Relaxed structures: Al0.3125Ga0.6875As0.5625P0.4375/In0.25Al0.75P on In0.25Al0.75P(110)

Each layer is strained to the substrate's lattice, and an alloy is one quasirandom cell.

Bulk Al0.3125Ga0.6875As0.5625P0.4375, strained in its (110) plane (5 Al, 9 As, 11 Ga and 7 P atoms), relaxed in r2SCAN+rVV10:
32
Lattice="7.8758 0 0 0 11.138 0 0 0 7.8614" pbc="T T T"
Ga 3.991 0.011 0.934
Ga 7.822 0.001 0.928
Al 3.943 5.518 0.935
P 1.977 4.166 0.957
P 5.9 4.165 0.959
Al 7.873 5.485 0.974
As 1.977 9.763 0.965
P 5.899 9.757 0.958
As 3.954 1.411 2.934
As 7.86 1.412 2.936
Ga 1.978 2.816 2.898
Ga 5.898 2.863 2.947
As 3.95 6.937 2.933
As 7.86 6.941 2.931
Al 1.969 8.353 2.949
Ga 5.901 8.4 2.897
As 1.975 4.165 4.936
P 5.899 4.164 4.937
Al 7.824 5.534 4.918
As 1.976 9.764 4.934
As 5.899 9.758 4.933
Ga 7.871 0.048 4.97
Ga 3.943 0.06 4.964
Ga 3.989 5.568 4.963
P 3.954 1.418 6.895
P 7.86 1.418 6.894
Al 1.97 2.735 6.927
Ga 5.906 2.779 6.881
P 3.953 6.938 6.896
As 7.864 6.939 6.892
Ga 2.015 8.303 6.88
Ga 5.865 8.342 6.926

A superlattice of the two layers (34 Al, 18 As, 22 Ga, 8 In and 46 P atoms), relaxed in r2SCAN:
128
Lattice="7.8758 0 0 0 11.138 0 0 0 31.4541" pbc="T T T"
Ga 3.983 0.027 0.903
Ga 7.829 0.03 0.936
P 1.968 4.196 0.925
Al 3.94 5.544 0.912
Al 7.874 5.548 0.891
P 5.907 9.776 0.914
P 5.907 4.201 0.958
As 1.967 9.775 0.96
As 3.955 1.444 2.9
As 7.859 1.449 2.928
Ga 1.975 2.855 2.873
Ga 5.901 2.903 2.944
As 3.948 6.961 2.913
As 7.86 6.964 2.887
Al 1.968 8.377 2.942
Ga 5.901 8.426 2.864
Ga 3.943 0.09 4.936
As 1.976 4.196 4.914
P 5.898 4.196 4.929
Ga 3.989 5.599 4.946
Al 7.824 5.563 4.886
As 1.977 9.792 4.921
As 5.9 9.786 4.905
Ga 7.872 0.077 4.952
P 3.953 1.444 6.878
P 7.861 1.449 6.872
Al 1.971 2.766 6.904
Ga 5.905 2.809 6.866
P 3.954 6.968 6.878
As 7.863 6.966 6.868
Ga 2.014 8.331 6.866
Ga 5.865 8.372 6.903
Ga 3.99 0.035 8.783
Ga 7.822 0.028 8.76
P 1.978 4.198 8.794
P 5.899 4.199 8.798
Al 7.873 5.517 8.82
Al 3.943 5.551 8.778
As 1.974 9.789 8.811
P 5.9 9.783 8.803
Ga 1.978 2.839 10.73
As 3.955 1.433 10.79
As 7.858 1.439 10.757
Ga 5.896 2.89 10.776
As 3.95 6.975 10.773
As 7.86 6.967 10.79
Al 1.967 8.383 10.796
Ga 5.904 8.433 10.753
Ga 3.941 0.086 12.833
Ga 7.873 0.082 12.79
As 1.981 4.193 12.759
P 5.894 4.201 12.752
Ga 3.984 5.592 12.791
Al 7.83 5.561 12.786
As 1.975 9.79 12.783
As 5.901 9.785 12.802
P 7.866 1.51 14.662
Ga 5.89 2.819 14.68
P 3.946 6.933 14.737
Ga 2.032 8.32 14.726
P 3.955 1.424 14.795
Al 1.989 2.788 14.756
As 7.873 6.965 14.775
Ga 5.849 8.327 14.776
P 1.977 4.237 16.636
P 5.9 4.209 16.596
P 2.076 9.708 16.602
In 7.85 11.082 16.647
Al 7.86 5.532 16.744
Al 3.955 5.563 16.68
P 5.8 9.616 16.745
Al 3.964 11.095 16.688
P 3.937 1.183 18.703
In 1.993 2.778 18.71
In 5.884 2.775 18.69
P 4.034 6.824 18.699
P 7.78 6.85 18.718
In 1.983 8.306 18.699
Al 5.89 8.288 18.723
P 0.001 1.267 18.779
Al 3.951 5.563 20.7
Al 7.861 5.569 20.718
P 5.907 9.691 20.68
Al 3.953 11.078 20.711
Al 7.859 11.086 20.71
P 5.898 4.232 20.759
P 1.977 4.259 20.759
P 1.966 9.776 20.767
P 7.869 1.472 22.529
P 3.95 1.387 22.621
Al 1.986 2.787 22.611
Al 5.893 2.779 22.608
P 0 6.979 22.63
P 3.938 6.954 22.611
Al 1.983 8.303 22.606
Al 5.893 8.302 22.613
P 1.97 4.234 24.495
P 5.907 4.209 24.485
Al 3.953 5.558 24.541
Al 7.862 5.561 24.541
P 2.067 9.693 24.482
Al 3.956 11.081 24.535
P 5.807 9.606 24.581
In 7.855 11.087 24.553
P 3.938 1.192 26.538
P 7.779 6.846 26.542
In 1.993 2.792 26.58
In 5.884 2.789 26.587
P 4.035 6.812 26.565
In 1.984 8.295 26.576
Al 5.889 8.283 26.563
P 0.002 1.281 26.679
Al 7.857 5.572 28.546
P 5.906 9.693 28.511
Al 3.956 11.084 28.543
P 1.973 4.263 28.641
Al 3.956 5.57 28.579
P 1.969 9.781 28.629
Al 7.857 11.083 28.596
P 5.903 4.233 28.664
P 3.95 1.414 30.426
P 7.863 1.413 30.468
Al 1.968 2.766 30.484
Al 5.907 2.772 30.516
P 3.945 6.988 30.477
P 7.868 6.981 30.451
Al 1.967 8.313 30.467
Al 5.908 8.345 30.465
